Relaxed structures from a DFT study of the aqueous equilibrium [Hf(OH)4(H2O)2] + C10H16N2O8 ⇌ [Hf(C10H12N2O8)(H2O)2] + 4 H2O; ligand, in any protonation state: ethylenediaminetetraacetate

They can include metastable forms and fragments. Learned potentials proposed many of the starting structures.

A dissolved species (10 C, 16 H, 1 Hf, 2 N and 10 O atoms, singlet), relaxed in B3LYP-D4 in a continuum of water:
39
pbc="F F F"
Hf 0.716 -0.012 -0.922
O 0.406 -1.905 -1.869
C -0.531 -2.756 -1.58
O -0.783 -3.755 -2.251
C -1.358 -2.407 -0.35
N -0.618 -1.473 0.526
C 0.346 -2.225 1.37
C 1.591 -1.412 1.674
O 1.84 -0.472 0.813
O 2.313 -1.673 2.632
C -1.547 -0.672 1.372
C -0.873 0.581 1.895
N -0.356 1.412 0.773
C -1.463 2.139 0.101
C -2.043 1.358 -1.064
O -1.251 0.456 -1.556
O -3.158 1.614 -1.515
C 0.67 2.373 1.232
C 1.557 2.785 0.064
O 1.57 1.951 -0.932
O 2.228 3.815 0.105
H -2.269 -1.912 -0.716
H -1.662 -3.319 0.186
H -0.128 -2.576 2.299
H 0.697 -3.112 0.822
H -1.905 -1.279 2.219
H -2.426 -0.418 0.767
H -1.592 1.16 2.496
H -0.033 0.333 2.555
H -2.252 2.412 0.816
H -1.077 3.075 -0.332
H 1.322 1.882 1.968
H 0.222 3.256 1.711
O 0.976 0.46 -3.178
O 2.86 -0.551 -1.589
H 0.965 1.404 -3.409
H 0.32 0.035 -3.756
H 3.564 -0.383 -0.941
H 3.162 -0.188 -2.437

A dissolved species (10 C, 14 H, 1 Hf, 2 N and 9 O atoms, singlet), relaxed in B3LYP-D4 in a continuum of water:
36
pbc="F F F"
Hf 0.527 -0.048 -1.244
O 1.202 -2.054 -1.502
C 1.294 -2.946 -0.558
O 1.818 -4.046 -0.705
C 0.744 -2.504 0.793
N -0.252 -1.424 0.614
C -1.565 -2.001 0.213
C -2.276 -1.184 -0.852
O -3.469 -1.332 -1.083
O -1.505 -0.368 -1.518
C -0.389 -0.594 1.844
C -1.026 0.741 1.517
N -0.213 1.476 0.506
C -1.001 2.54 -0.155
C -0.406 2.868 -1.519
O 0.307 1.914 -2.047
O -0.631 3.94 -2.073
C 1.01 2.057 1.126
C 2.235 1.172 0.968
O 2.149 0.291 0.009
O 3.231 1.326 1.663
H 0.327 -3.36 1.344
H 1.597 -2.114 1.367
H -1.407 -2.994 -0.236
H -2.219 -2.141 1.086
H -0.996 -1.124 2.595
H 0.61 -0.457 2.277
H -2.035 0.604 1.108
H -1.125 1.342 2.434
H -2.021 2.17 -0.337
H -1.074 3.444 0.467
H 0.842 2.291 2.187
H 1.263 3.001 0.622
O 1.338 -0.148 -3.293
H 1.378 0.595 -3.917
H 1.738 -0.933 -3.702

A dissolved species (10 C, 16 H, 1 Hf, 2 N and 10 O atoms, singlet), relaxed in B3LYP-D4 in a continuum of water:
39
pbc="F F F"
Hf -0.595 -0.935 -0.363
O -2.66 -0.425 -0.144
C -3.13 0.753 0.138
O -4.323 1.045 0.098
C -2.075 1.797 0.485
N -0.826 1.142 0.926
C -0.939 0.742 2.352
C -0.157 -0.524 2.654
O 0.065 -1.277 1.619
O 0.184 -0.812 3.798
C 0.356 2.024 0.715
C 1.644 1.225 0.695
N 1.599 0.171 -0.357
C 1.797 0.764 -1.705
C 0.485 1.141 -2.368
O -0.553 0.519 -1.903
O 0.447 1.94 -3.302
C 2.608 -0.882 -0.118
C 2.193 -2.171 -0.817
O 0.923 -2.268 -1.072
O 3.014 -3.051 -1.071
H -1.879 2.362 -0.437
H -2.459 2.501 1.238
H -1.989 0.506 2.582
H -0.63 1.56 3.021
H 0.216 2.561 -0.231
H 0.407 2.784 1.51
H 1.822 0.738 1.661
H 2.493 1.903 0.516
H 2.261 0.018 -2.368
H 2.474 1.63 -1.663
H 3.613 -0.57 -0.441
H 2.651 -1.105 0.957
O -1.51 -2.93 0.353
O -1.582 -2.026 -2.16
H -0.993 -3.426 1.009
H -2.226 -1.495 -2.658
H -0.951 -2.366 -2.816
H -1.777 -3.565 -0.333

A dissolved species (10 C, 16 H, 1 Hf, 2 N and 10 O atoms, singlet), relaxed in B3LYP-D4 in a continuum of water:
39
pbc="F F F"
Hf -0.425 1.078 -0.198
O 1.264 2.234 -0.83
C 2.412 1.759 -1.211
O 3.294 2.432 -1.739
C 2.582 0.26 -1
N 1.652 -0.215 0.047
C 2.201 0.098 1.392
C 1.115 0.446 2.394
O 0.003 0.854 1.864
O 1.317 0.385 3.604
C 1.379 -1.672 -0.087
C 0.119 -2.057 0.663
N -1.051 -1.267 0.187
C -2.145 -1.275 1.182
C -3.038 -0.055 0.999
O -4.178 -0.027 1.46
O -2.486 0.936 0.367
C -1.545 -1.789 -1.113
C -0.853 -1.133 -2.294
O -0.348 0.036 -2.038
O -0.831 -1.662 -3.402
H 2.329 -0.226 -1.953
H 3.628 0.015 -0.762
H 2.826 -0.725 1.767
H 2.841 0.991 1.327
H 1.292 -1.908 -1.154
H 2.23 -2.254 0.302
H -0.072 -3.134 0.532
H 0.236 -1.881 1.739
H -1.714 -1.2 2.191
H -2.737 -2.201 1.135
H -2.613 -1.545 -1.223
H -1.451 -2.884 -1.164
O -0.831 3.177 0.692
O -1.42 2.427 -1.787
H -0.123 3.823 0.529
H -0.976 3.179 1.654
H -2.137 3.014 -1.494
H -1.745 1.963 -2.576

A dissolved species with 12 outer waters (10 C, 40 H, 1 Hf, 2 N and 22 O atoms, singlet), relaxed in B3LYP-D4 in a continuum of water:
75
pbc="F F F"
Hf 0.704 -0.206 0.022
O 2.383 0.814 -0.836
C 3.537 0.329 -1.133
O 4.438 0.988 -1.666
C 3.712 -1.148 -0.827
N 2.762 -1.572 0.225
C 3.325 -1.275 1.569
C 2.248 -0.926 2.581
O 1.12 -0.562 2.08
O 2.478 -0.949 3.796
C 2.439 -3.019 0.087
C 1.194 -3.391 0.866
N 0.021 -2.574 0.451
C -1.012 -2.557 1.507
C -1.825 -1.279 1.438
O -2.868 -1.153 2.093
O -1.35 -0.35 0.679
C -0.556 -3.071 -0.822
C 0.084 -2.429 -2.039
O 0.676 -1.296 -1.81
O -0.009 -2.936 -3.154
H 3.479 -1.684 -1.758
H 4.755 -1.376 -0.559
H 3.946 -2.106 1.935
H 3.97 -0.386 1.505
H 2.312 -3.236 -0.98
H 3.284 -3.63 0.442
H 0.982 -4.462 0.72
H 1.352 -3.244 1.941
H -0.528 -2.568 2.493
H -1.677 -3.432 1.454
H -1.62 -2.8 -0.871
H -0.493 -4.167 -0.89
O 0.711 1.787 1.007
O -0.401 1.164 -1.397
H 0.796 2.592 0.442
H 0.178 1.99 1.84
H -1.166 1.658 -0.98
H -0.738 0.784 -2.256
O -0.65 2.236 3.186
H -1.576 1.995 2.956
H -0.343 1.572 3.85
O 3.626 3.661 -1.754
H 3.782 3.998 -2.649
H 3.929 2.721 -1.776
O -1.219 5.017 -0.127
H -0.363 4.687 -0.487
H -1.532 5.671 -0.77
O -3.217 -0.732 -1.631
H -2.544 -0.526 -0.956
H -3.773 0.086 -1.676
O -1.526 0.147 -3.617
H -2.187 -0.322 -3.054
H -0.965 -0.551 -3.987
O -4.641 -2.529 -0.012
H -4.174 -1.926 -0.634
H -4.301 -2.26 0.857
O 0.386 0.452 5.059
H -0.265 -0.199 5.362
H 1.101 -0.084 4.64
O -2.41 2.552 -0.298
H -2.659 2.252 0.607
H -2.077 3.479 -0.208
O -4.505 1.675 -1.794
H -3.802 2.123 -1.259
H -5.318 1.77 -1.274
O 0.985 3.649 -1.001
H 1.934 3.701 -1.28
H 0.611 2.898 -1.5
O 1.869 -0.024 -4.022
H 2.084 0.862 -3.696
H 1.451 -0.467 -3.253
O -3.164 1.597 2.204
H -3.989 1.888 2.621
H -3.201 0.61 2.175

A dissolved species with 12 outer waters (10 C, 40 H, 1 Hf, 2 N and 22 O atoms, singlet), relaxed in B3LYP-D4 in a continuum of water:
75
pbc="F F F"
Hf 0.124 -0.471 0.462
O 2.035 0.492 0.358
C 3.183 -0.082 0.267
O 4.224 0.515 -0.04
C 3.188 -1.584 0.496
N 1.946 -2.013 1.172
C 2.077 -1.847 2.641
C 0.747 -1.516 3.293
O -0.141 -1.024 2.504
O 0.567 -1.671 4.507
C 1.607 -3.419 0.819
C 0.148 -3.732 1.089
N -0.761 -2.798 0.37
C -2.108 -2.801 0.979
C -2.788 -1.456 0.79
O -4 -1.319 1.007
O -2.018 -0.485 0.445
C -0.846 -3.14 -1.071
C 0.257 -2.476 -1.875
O 0.733 -1.395 -1.358
O 0.62 -2.93 -2.965
H 3.237 -2.045 -0.5
H 4.09 -1.888 1.049
H 2.53 -2.734 3.108
H 2.734 -0.99 2.852
H 1.849 -3.573 -0.239
H 2.238 -4.116 1.394
H -0.06 -4.771 0.786
H -0.072 -3.664 2.16
H -2.014 -2.948 2.064
H -2.739 -3.613 0.587
H -1.788 -2.747 -1.482
H -0.843 -4.229 -1.227
O -0.206 1.471 1.479
O -0.411 1.019 -1.161
H 0.536 2.103 1.694
H -0.919 1.553 2.181
H -1.186 1.594 -0.921
H -0.575 0.683 -2.103
O -3.489 3.195 -3.042
H -3.884 4.08 -3.023
H -3.199 3.02 -2.114
O 3.481 3.254 -0.069
H 2.806 3.22 -0.783
H 3.837 2.337 -0.055
O 1.773 3.159 2.073
H 2.41 3.237 1.314
H 1.464 4.061 2.242
O -1.92 -0.449 5.008
H -1.954 -0.191 5.942
H -1.043 -0.886 4.892
O -0.783 0.321 -3.65
H -0.924 1.2 -4.076
H 0.085 -0.009 -3.989
O 1.539 2.808 -2.017
H 1.101 3.425 -2.622
H 0.828 2.225 -1.662
O -4.186 1.424 1.321
H -4.247 0.448 1.17
H -5.095 1.737 1.447
O -2.153 1.684 3.241
H -2.948 1.562 2.676
H -2.123 0.915 3.858
O -1.307 2.837 -4.643
H -0.61 3.45 -4.363
H -2.085 3.051 -4.068
O -2.528 2.609 -0.536
H -3.15 2.191 0.111
H -2.193 3.401 -0.089
O 1.658 -0.752 -4.417
H 2.298 -0.24 -3.868
H 1.455 -1.564 -3.902
O 3.353 0.955 -3.01
H 3.82 0.687 -2.201
H 2.72 1.645 -2.703
